Relaxed surfaces of Cd5Be3Mg2S10 (I-4)

Miller indices refer to the conventional cell with roughly a = 12.4 Å, c = 10.8 Å. A slab's termination, or an adsorbate's site, needn't be the most stable one. Unless it was free, the lattice is the bulk crystal's, which may come from another functional.

A (310) slab (18 Be, 30 Cd, 12 Mg and 60 S atoms), relaxed in r2SCAN with the first 40 atoms held:
120
Lattice="10.833 0 0 -5.4165 19.6597 0 0 0 24.7495" pbc="T T F"
S 4 10.091 11.122
S 4.14 2.229 11.312
S -1.181 6.193 11.302
Cd 5.315 7.901 11.345
Cd 0.101 11.774 11.329
Be 5.34 11.793 11.301
S -1.233 13.96 11.299
S 4.198 17.921 11.311
S 9.652 1.671 11.431
Cd 0 3.932 11.366
Be 5.417 3.932 11.366
S 4.14 5.635 11.421
Be 0.077 7.93 11.364
S -1.218 9.603 11.422
S 4.184 13.564 11.433
Be -0.077 15.73 11.432
Cd 5.518 15.749 11.403
Be -5.34 19.594 11.369
Cd -0.101 19.623 11.388
S -1.416 17.432 11.611
S 6.598 11.732 13.037
S 6.693 3.878 13.069
S 1.233 7.797 13.134
S 1.218 15.672 13.105
S -4 19.415 13.071
Mg 8.134 1.945 13.308
Cd 8.163 5.919 13.347
Cd 2.746 9.809 13.317
Mg 8.115 9.854 13.311
Cd -2.746 13.777 13.311
Be -2.708 17.694 13.332
Cd 2.708 17.694 13.332
Cd 2.67 1.951 13.353
Mg 2.699 5.874 13.353
Mg 2.718 13.783 13.357
S 6.649 7.931 13.53
S 6.635 0.055 13.559
S 1.181 3.996 13.628
S 1.276 11.85 13.595
S -4 15.972 13.594
S 9.577 2.249 7.236
S 4.144 6.168 7.208
S -1.184 10.067 7.244
S 4.083 14.04 7.245
S 4.149 1.698 7.325
S 4.11 17.419 7.348
S -1.257 17.95 7.266
S -1.238 5.674 7.364
S -1.144 13.418 7.394
S 3.833 9.535 7.642
Cd 10.501 0.003 7.757
Cd 5.105 3.947 7.764
Cd -0.191 7.876 7.819
Cd 4.894 11.771 7.844
Cd -0.307 15.718 7.764
Be -0.312 3.942 7.863
Be 4.981 7.861 7.942
Be -0.179 11.694 7.902
Be 5.073 15.704 7.867
Be -0.317 19.649 7.876
S 1.284 3.903 9.141
S 6.645 7.824 9.134
S -4.133 15.63 9.115
S 1.447 11.572 9.169
S 1.247 19.597 9.196
Mg 2.751 1.954 9.294
Cd 8.183 1.977 9.327
Mg 8.171 5.915 9.324
Cd 2.739 5.979 9.295
Cd -2.65 9.848 9.29
Mg -2.654 13.683 9.285
Mg 2.738 17.663 9.335
Be 2.705 9.805 9.397
Cd 2.703 13.8 9.353
Cd -2.651 17.683 9.361
S 6.659 11.829 9.641
S 1.306 0.048 9.666
S 6.722 4 9.694
S 1.44 8.105 9.731
S 1.231 15.814 9.757
S -1.389 17.956 15.018
S 9.611 2.14 15.234
S -1.238 10.074 15.231
S 4.253 14.025 15.229
Be 5.366 0.003 15.292
Cd 5.475 3.971 15.321
S 4.151 6.119 15.263
Be 5.487 7.774 15.33
Cd -0.085 15.774 15.314
Cd -5.3 19.627 15.301
S 4.167 1.778 15.393
Be -0.046 3.902 15.43
Cd -0.028 7.846 15.401
S 4.226 9.538 15.395
Be 0.032 11.795 15.366
Cd 5.463 11.774 15.355
S -1.271 13.505 15.367
Be 5.516 15.763 15.371
S 4.188 17.458 15.389
S -1.367 5.651 15.505
Be 7.798 5.796 16.701
Cd 7.743 2.015 16.885
Cd 7.797 9.724 16.931
Cd 2.372 13.866 16.873
Cd -3.035 17.712 16.872
Mg 2.376 17.684 16.944
Mg 2.383 1.925 16.991
Cd 2.329 5.936 16.961
S 6.736 7.514 17.005
Mg 2.417 9.791 16.955
Mg -3.006 13.639 17.009
S 1.138 11.768 17.138
S 1.014 19.612 17.105
S 1.06 3.865 17.199
S -4.276 15.631 17.173
S 6.818 4.211 17.458
S 1.163 0.026 17.62
S 1.144 7.945 17.648
S 6.588 11.729 17.63
S 1.086 15.823 17.566

A (100) slab (12 Be, 20 Cd, 8 Mg and 40 S atoms), relaxed in r2SCAN:
80
Lattice="10.833 0 0 0 12.4339 0 0 0 26.8153" pbc="T T F"
S 9.736 9.69 7.06
S 6.621 2.883 7.176
Mg 7.649 4.837 7.99
S 6.589 6.95 8.018
S 4.077 0.889 8.055
Be 4.97 2.679 8.241
S 0.956 6.955 8.302
Be 10.346 11.017 8.294
Cd 6.58 0.49 8.398
S 9.229 0.273 8.742
Cd 2.643 5.397 8.695
Cd 8.144 8.844 8.687
Mg 2.284 8.754 9.169
S 9.554 4.615 9.53
S 1.207 10.813 9.497
Cd 10.362 2.261 9.579
S 4.327 4.071 9.665
S 6.892 10.754 10.032
Cd 2.973 0.148 10.124
Be 10.776 6.329 10.11
Cd 5.64 6.463 10.22
Be 8.221 12.325 10.634
S 4.148 8.484 10.733
S 9.534 7.861 10.795
S 6.998 1.598 10.916
S 1.329 1.806 11.238
Cd 8.144 3.731 11.537
Be 5.513 10.114 11.471
Mg 2.796 3.69 11.592
S 1.339 5.668 11.65
Cd 10.782 9.94 11.563
S 4.184 11.61 12.138
S 9.556 12.056 12.25
S 6.672 5.602 12.359
Cd 2.762 7.545 12.672
Be 0.033 1.222 12.834
Mg 8.169 7.49 12.762
Cd 5.594 1.13 12.927
S 6.647 9.355 13.143
S 9.716 2.927 13.379
S 4.299 3.289 13.436
S 1.23 9.296 13.673
Cd 0.177 5.087 13.888
Be 5.45 4.995 13.982
Cd 8.179 11.106 14.143
Mg 2.752 11.161 14.053
S 1.255 0.615 14.457
S 4.139 6.595 14.566
S 9.601 7.04 14.677
S 6.756 0.549 15.166
Mg 8.213 2.527 15.224
Cd 2.728 2.486 15.279
Be 0.097 8.537 15.344
Cd 5.365 8.711 15.252
S 6.745 4.411 15.577
S 1.582 4.619 15.9
S 4.117 10.789 16.021
S 9.564 10.166 16.083
Be 2.804 6.326 16.181
Cd 0.224 12.188 16.595
Cd 8.39 6.069 16.692
Be 5.36 12.322 16.706
S 1.475 7.896 16.783
S 9.744 2.145 17.15
Cd 4.945 3.956 17.237
S 4.137 1.602 17.285
S 6.624 7.838 17.319
Mg 7.701 9.897 17.647
Cd 8.059 0.82 18.12
S 3.812 5.944 18.073
Cd 2.728 9.806 18.128
Cd 1.164 5.727 18.418
Be 4.929 7.634 18.521
S 6.373 11.696 18.513
Be 10.386 3.538 18.575
Mg 2.232 1.38 18.825
S 9.493 5.328 18.76
S 1.172 11.701 18.797
S 1.205 3.334 19.64
S 4.319 8.96 19.756

A (111) slab (18 Be, 30 Cd, 12 Mg and 60 S atoms), relaxed in r2SCAN with the first 46 atoms held:
120
Lattice="16.4911 0 0 7.1162 14.8766 0 0 0 24.4877" pbc="T T F"
S 16.467 6.862 10.437
Be 15.841 4.787 10.471
Cd 11.154 12.225 10.471
S 18.89 9.547 10.603
Cd 6.814 0.109 10.721
S 7.1 2.645 10.82
Be 18.521 7.447 10.836
S 21.545 12.734 10.77
S 10.232 5.184 11.057
Mg 9.486 2.875 11.17
Cd 21.265 10.253 11.181
S 12.528 7.72 11.286
S 15.212 10.849 11.374
S 0.725 0.631 11.516
Be 12.285 5.626 11.491
Cd 7.465 12.976 11.577
S 3.773 3.22 11.781
Cd 14.917 8.356 11.793
Mg 3.116 0.89 11.852
S 6.21 5.743 11.927
Be 5.817 3.666 12.178
Cd 17.62 11.104 12.178
S 8.668 8.976 12.291
S 17.903 13.639 12.263
S 13.906 1.31 12.401
S 16.287 3.881 12.39
Cd 8.57 6.444 12.515
Mg 20.308 13.872 12.516
Be 15.94 1.769 12.767
S 18.997 6.95 12.84
Cd 11.152 9.148 12.906
S 11.567 11.657 12.893
S 14.625 14.237 13.069
Cd 18.613 4.485 13.222
Mg 13.964 11.902 13.173
S 9.913 1.879 13.341
S 12.618 5.012 13.49
Cd 4.952 7.306 13.507
S 5.453 9.819 13.594
Be 16.619 14.698 13.616
S 8.221 12.059 13.85
Cd 12.283 2.544 13.884
Be 7.596 9.983 13.884
S 10.644 14.743 14.017
Cd 15.06 5.306 14.134
S 6.183 3.054 14.183
S 10.714 4.517 7.066
S 22.41 12.478 7.115
S 13.404 7.603 7.3
S 1.903 0.142 7.523
S 4.058 2.584 7.781
S 6.956 5.588 7.914
S 15.978 10.484 7.901
Mg 8.085 12.962 8.018
Cd 12.817 5.417 8.076
Cd 6.112 10.382 8.089
Be 10.727 2.997 8.158
S 19.206 12.837 8.221
S 14.38 0.557 8.32
Be 3.522 0.792 8.473
Cd 15.489 8.159 8.469
Cd 6.16 3.409 8.611
Cd 9.259 6.054 8.704
Mg 18.161 10.781 8.65
Be 21.14 13.424 8.658
S 9.657 8.517 8.776
Cd 16.672 1.357 8.921
S 16.761 3.841 8.926
Mg 12.048 8.808 8.948
S 12.727 11.087 8.963
S 15.1 13.607 9.042
Be 14.72 11.55 9.236
Cd 2.721 4.139 9.298
S 3.223 6.583 9.384
S 10.809 1.677 9.526
Mg 5.588 6.562 9.623
Cd 17.46 13.929 9.579
S 6.436 8.863 9.855
S 8.733 11.565 9.904
Cd 13.397 2.029 9.994
S 11.451 14.711 10.105
Be 8.498 9.429 10.166
S 13.673 4.572 10.267
S 15.371 7.861 14.275
Be 10.263 12.641 14.303
S 18.56 10.336 14.479
Cd 5.949 0.577 14.628
Mg 17.779 8.043 14.666
S 20.713 13.008 14.784
S 16.3 1.17 14.884
Cd 6.595 13.568 14.851
S 8.961 5.798 15.032
Mg 11.281 6.237 14.965
Cd 2.23 1.595 15.118
Be 14.002 9.02 15.127
Be 20.625 10.841 15.109
Cd 8.603 3.161 15.15
S 12.073 8.443 15.382
S 14.476 10.959 15.475
Cd 16.882 11.764 15.474
Mg 4.992 4.403 15.659
Be 7.625 7.184 15.658
S 16.872 14.209 15.739
S 2.648 3.923 15.817
S 7.916 9.148 15.802
Cd 19.318 14.76 15.916
S 5.689 6.625 15.969
Cd 10.18 9.935 16.091
Mg 14.972 2.608 16.258
S 12.68 2.2 16.417
S 10.505 12.309 16.369
Be 17.698 5.254 16.48
Cd 12.921 12.665 16.499
S 15.752 4.8 16.552
Be 8.399 0.601 16.853
S 18.212 7.134 16.873
Cd 20.409 8.288 16.928
S 6.467 0.045 17.065
S 20.957 10.58 17.054
S 8.962 2.361 17.402

A (101) slab (12 Be, 20 Cd, 8 Mg and 40 S atoms), relaxed in r2SCAN with the first 37 atoms held:
80
Lattice="10.3266 0 0 -2.8411 9.9281 0 0 0 30.4158" pbc="T T F"
S 6.203 7.003 11.649
Be 4.198 7.656 11.853
S 0.514 0.432 12.092
S 8.814 3.853 12.163
Cd 6.371 4.559 12.258
Cd 8.523 1.36 12.624
S -0.325 6.961 12.918
Mg 7.871 8.117 13.017
S 1.828 4.259 13.497
Be -0.239 4.931 13.511
S 4.26 0.943 13.736
Cd 1.865 1.735 13.811
S 3.537 7.268 13.887
Cd 1.264 8.379 14.306
S 5.249 4.199 14.513
Be 3.36 5.253 14.666
S 7.445 1.353 14.937
Be 5.44 2.105 15.058
S 7.247 8.107 15.358
S -1.031 4.67 15.458
Cd 4.815 8.801 15.464
Cd 6.942 5.613 15.82
S 0.975 1.266 16.133
Mg 9.165 2.396 16.3
S 0.183 8.387 16.62
Be -1.803 9.146 16.708
S 2.826 5.284 16.767
S 4.822 1.838 17.065
Cd 0.389 5.916 17.131
Cd 2.512 2.83 17.443
S 4.007 8.396 17.821
Mg 1.857 9.515 17.96
S 6.016 5.562 18.188
Be 4.041 6.32 18.242
S 8.608 2.366 18.661
Cd 6.201 3.111 18.75
S -2.451 8.895 18.72
S 4.549 2.566 6.899
S 3.689 8.875 7.169
S 5.723 5.566 7.842
Cd 4.668 0.276 7.891
Cd 2.49 2.783 7.947
S 7.629 2.735 8.395
Be 5.775 3.587 8.415
Mg 3.931 6.923 8.428
Cd 8.003 0.317 8.743
S -0.679 6.105 8.727
S 7.547 9.562 8.656
Cd 7.349 7.074 8.999
Mg 9.185 3.978 9.653
S 1.03 2.771 9.791
S 0.366 9.9 9.981
Be 1.148 0.614 10.057
Cd 0.419 7.401 10.453
S 5.003 3.261 10.561
S 2.866 6.67 10.575
Cd 2.741 4.21 11.08
Mg 4.931 0.986 11.349
S 4.182 9.723 11.311
Cd 5.601 9.854 19.017
S -0.485 5.415 19.523
Mg 7.751 6.619 19.476
S 1.581 2.642 19.807
Be -0.399 3.352 20.032
S 3.184 6.09 20.299
S 1.387 9.498 20.403
Cd 1.757 0.22 20.487
Mg 3.316 3.794 20.851
Cd 0.838 6.919 21.142
Be 5.627 0.763 21.189
S 5.431 2.782 21.315
Cd 4.806 7.502 21.426
S 7.487 0.022 21.636
S 7.037 6.596 21.925
Cd 7.485 4.17 22.026
S -0.789 2.936 22.093
Be 9.259 0.941 22.183
S -2.264 9.858 22.706
Be -1.831 7.871 22.752
S -0.15 7.099 23.332
